Relaxed surfaces of IrRhP (Fm-3m)

Miller indices refer to the conventional cell with roughly a = 11.1 Å. A slab's termination, or an adsorbate's site, needn't be the most stable one. Unless it was free, the lattice is the bulk crystal's, which may come from another functional.

A (111) slab (16 Ir, 16 P and 16 Rh atoms), relaxed in r2SCAN:
48
Lattice="7.8176 0 0 -3.9088 6.7703 0 0 0 25.5472" pbc="T T F"
Rh 1.968 1.136 7.239
Rh 5.85 1.136 7.239
Rh 3.909 4.498 7.239
Ir 0 4.514 7.308
P 0 0 8.007
P -1.95 3.388 7.99
P 1.95 3.388 7.99
P 0 6.765 7.99
Ir 0 2.222 8.787
Rh 3.909 2.257 8.773
Ir -1.985 5.659 8.787
Ir 1.985 5.659 8.787
Rh 0 0 10.408
Ir 3.909 0.018 10.37
Ir 1.97 3.376 10.37
Ir 5.848 3.376 10.37
P 0 2.268 11.173
P 3.909 2.257 11.184
P -1.945 5.636 11.173
P 1.945 5.636 11.173
Rh 1.946 1.124 11.981
Rh 5.872 1.124 11.981
Ir 0 4.514 11.981
Rh 3.909 4.523 11.981
Rh 0 2.247 13.567
Ir 3.909 2.257 13.566
Rh -1.963 5.647 13.567
Rh 1.963 5.647 13.567
P 1.964 1.134 14.374
P 5.854 1.134 14.374
P 0 4.514 14.364
P 3.909 4.502 14.374
Rh 0 0 15.139
Ir -1.939 3.394 15.177
Ir 1.939 3.394 15.177
Ir 0 6.752 15.177
Ir 1.924 1.111 16.761
Ir 5.894 1.111 16.761
Rh 0 4.514 16.774
Ir 3.909 4.549 16.761
P 0 0 17.54
P 3.909 0.006 17.557
P 1.959 3.382 17.557
P 5.858 3.382 17.557
Ir 3.909 2.257 18.239
Rh 0 2.272 18.308
Rh -1.941 5.634 18.308
Rh 1.941 5.634 18.308

A (100) slab (16 Ir, 16 P and 16 Rh atoms), relaxed in r2SCAN:
48
Lattice="7.8176 0 0 0 7.8176 0 0 0 25.3958" pbc="T T F"
P 1.936 1.936 7.542
P 5.882 5.882 7.542
Ir 5.855 0.045 8.635
Rh 3.953 1.963 8.594
Ir 7.773 1.963 8.635
Rh 5.855 3.865 8.594
Rh 1.963 3.953 8.594
Ir 0.045 5.855 8.635
Rh 3.865 5.855 8.594
Ir 1.963 7.773 8.635
P 0 0 9.933
P 3.909 0 9.928
P 0 3.909 9.928
P 3.909 3.909 9.929
Ir 3.905 1.939 11.317
Ir 1.939 3.905 11.317
Ir 5.879 3.912 11.317
Ir 3.912 5.879 11.317
Rh 1.94 0.006 11.352
Rh 0.006 1.94 11.352
Rh 7.812 5.878 11.352
Rh 5.878 7.812 11.352
P 1.965 1.965 12.7
P 5.852 1.965 12.696
P 1.965 5.852 12.696
P 5.852 5.852 12.7
Rh 5.878 0.006 14.044
Rh 7.812 1.94 14.044
Rh 0.006 5.878 14.044
Rh 1.94 7.812 14.044
Ir 3.912 1.939 14.079
Ir 1.939 3.912 14.079
Ir 5.879 3.905 14.079
Ir 3.905 5.879 14.079
P 0 0 15.463
P 3.909 0 15.468
P 0 3.909 15.468
P 3.909 3.909 15.467
Ir 1.963 0.045 16.761
Ir 0.045 1.963 16.761
Rh 3.865 1.963 16.802
Rh 1.963 3.865 16.802
Rh 5.855 3.953 16.802
Rh 3.953 5.855 16.802
Ir 7.773 5.855 16.761
Ir 5.855 7.773 16.761
P 5.882 1.936 17.854
P 1.936 5.882 17.854

A (110) slab (24 Ir, 24 P and 24 Rh atoms), relaxed in r2SCAN with the first 24 atoms held:
72
Lattice="7.8176 0 0 0 11.0558 0 0 0 24.1271" pbc="T T F"
P 1.944 0 11.084
P 5.873 0 11.084
Ir 0 1.393 11.109
Rh 3.909 1.371 11.109
Ir 3.909 4.135 11.079
Rh 0 4.156 11.079
P 1.964 5.528 11.104
P 5.853 5.528 11.104
Rh 0 6.899 11.079
Ir 3.909 6.921 11.079
Ir 0 9.663 11.109
Rh 3.909 9.684 11.109
Rh 1.969 1.371 13.048
Rh 5.848 1.371 13.048
P 0 2.764 13.048
P 3.909 2.778 13.048
Ir 1.939 4.135 13.048
Ir 5.878 4.135 13.048
Ir 1.939 6.921 13.048
Ir 5.878 6.921 13.048
P 0 8.292 13.048
P 3.909 8.278 13.048
Rh 1.969 9.684 13.048
Rh 5.848 9.684 13.048
P 1.942 0 7.227
P 5.876 0 7.227
Rh 3.909 1.395 7.198
Rh 0 4.138 7.222
P 1.972 5.528 7.234
P 5.845 5.528 7.234
Rh 0 6.918 7.222
Rh 3.909 9.661 7.198
Ir 0 1.377 7.267
Ir 3.909 4.155 7.29
Ir 3.909 6.901 7.29
Ir 0 9.679 7.267
P 0 2.756 9.137
P 3.909 2.761 9.14
P 0 8.3 9.137
P 3.909 8.295 9.14
Ir 1.985 1.393 9.15
Ir 5.833 1.393 9.15
Rh 1.923 4.158 9.159
Rh 5.895 4.158 9.159
Rh 1.923 6.898 9.159
Rh 5.895 6.898 9.159
Ir 1.985 9.662 9.15
Ir 5.833 9.662 9.15
P 1.945 0 14.991
P 5.873 0 14.991
Ir 0 1.395 14.966
Rh 3.909 1.372 14.956
Ir 3.909 4.133 15.018
Rh 0 4.157 15.008
P 1.965 5.528 15.018
P 5.853 5.528 15.018
Rh 0 6.899 15.008
Ir 3.909 6.922 15.018
Ir 0 9.661 14.966
Rh 3.909 9.684 14.956
Ir 1.967 1.374 16.881
Ir 5.85 1.374 16.881
P 0 2.729 16.912
P 3.909 2.732 16.911
Rh 1.941 4.14 16.918
Rh 5.877 4.14 16.918
Rh 1.941 6.916 16.918
Rh 5.877 6.916 16.918
P 0 8.327 16.912
P 3.909 8.323 16.911
Ir 1.967 9.682 16.881
Ir 5.85 9.682 16.881

A (331) slab (40 Ir, 40 P and 40 Rh atoms), relaxed in r2SCAN:
120
Lattice="7.8176 0 0 3.9088 17.0382 0 0 0 26.3926" pbc="T T F"
Rh 1.943 3.999 7.239
Rh 5.875 3.998 7.239
Rh 3.909 12.533 7.261
Ir 7.818 12.537 7.316
P 3.909 2.662 7.561
P 7.818 2.666 7.563
P 5.878 11.236 7.56
P 9.757 11.236 7.559
Rh 3.909 9.843 7.844
Ir 1.967 1.341 7.904
Ir 5.851 1.341 7.904
Ir 7.818 9.885 7.919
Rh 7.817 7.162 8.4
Ir 3.909 7.148 8.489
Ir 5.878 15.701 8.5
Ir 9.758 15.701 8.5
P 1.962 5.806 8.736
P 5.856 5.806 8.736
P 3.909 14.369 8.746
P 7.818 14.367 8.742
Ir 3.909 4.453 9.069
Rh 7.817 4.491 9.067
Rh 5.829 13.018 9.107
Rh 9.806 13.018 9.107
Rh 5.82 10.327 9.726
Rh 9.815 10.327 9.726
Rh 3.909 1.781 9.778
Ir 7.818 1.807 9.762
P 1.945 0.44 10.05
P 5.872 0.44 10.05
P 3.909 8.945 9.997
P 7.817 8.954 10.013
Ir 1.917 7.626 10.315
Ir 5.9 7.626 10.315
Ir 3.908 16.133 10.378
Rh 7.818 16.155 10.397
Ir 1.939 4.931 10.963
Ir 5.879 4.931 10.963
Rh 3.909 13.463 10.984
Ir 7.818 13.475 10.951
P 3.909 3.609 11.297
P 7.818 3.597 11.305
P 5.872 12.125 11.307
P 9.763 12.124 11.307
Rh 1.966 2.242 11.629
Rh 5.852 2.242 11.629
Rh 3.909 10.784 11.599
Ir 7.817 10.753 11.571
Ir 3.909 8.087 12.212
Rh 7.818 8.067 12.249
Rh 5.868 16.609 12.264
Rh 9.767 16.609 12.264
P 1.964 6.72 12.532
P 5.854 6.72 12.532
P 3.909 15.248 12.584
P 7.818 15.229 12.587
Ir 3.909 5.377 12.885
Rh 7.818 5.393 12.884
Ir 5.86 13.914 12.889
Ir 9.776 13.914 12.889
Rh 3.909 2.677 13.509
Ir 7.818 2.694 13.508
Ir 5.86 11.195 13.503
Ir 9.776 11.195 13.503
P 3.909 9.861 13.809
P 7.818 9.88 13.806
P 1.945 1.351 13.861
P 5.873 1.351 13.861
Rh 3.909 0.003 14.144
Rh 1.95 8.5 14.129
Rh 5.868 8.5 14.129
Ir 3.909 17.022 14.18
Rh 1.943 5.829 14.763
Rh 5.875 5.829 14.763
Rh 3.909 14.325 14.794
Ir 7.818 14.356 14.822
P 3.909 4.474 15.088
P 7.818 4.462 15.095
P 5.872 12.984 15.086
P 9.763 12.984 15.086
Ir 1.97 3.14 15.429
Ir 5.847 3.14 15.429
Rh 3.909 11.646 15.409
Ir 7.818 11.634 15.441
Ir 3.909 8.975 16.014
Rh 7.818 8.953 15.996
Ir 1.992 0.445 16.078
Ir 5.826 0.445 16.077
P 1.963 7.631 16.343
P 5.854 7.631 16.343
P 3.909 16.164 16.395
P 7.818 16.155 16.379
Ir 3.909 6.263 16.63
Rh 7.818 6.29 16.615
Rh 5.821 14.782 16.667
Rh 9.815 14.782 16.667
Rh 3.909 3.579 17.325
Ir 7.818 3.617 17.324
Rh 5.83 12.091 17.285
Rh 9.806 12.091 17.285
P 3.909 10.74 17.647
P 1.947 2.265 17.657
P 5.871 2.265 17.657
P 7.818 10.742 17.651
Ir 7.818 0.923 17.903
Ir 5.878 9.407 17.893
Ir 9.757 9.407 17.893
Rh 3.909 0.909 17.992
Ir 1.942 6.729 18.489
Ir 5.875 6.73 18.488
Ir 7.818 15.224 18.473
Rh 3.909 15.266 18.549
P 3.909 5.405 18.83
P 7.818 5.408 18.832
P 5.878 13.872 18.833
P 9.757 13.872 18.833
Rh 3.909 12.576 19.131
Ir 7.818 12.572 19.076
Rh 1.966 4.072 19.153
Rh 5.852 4.072 19.153
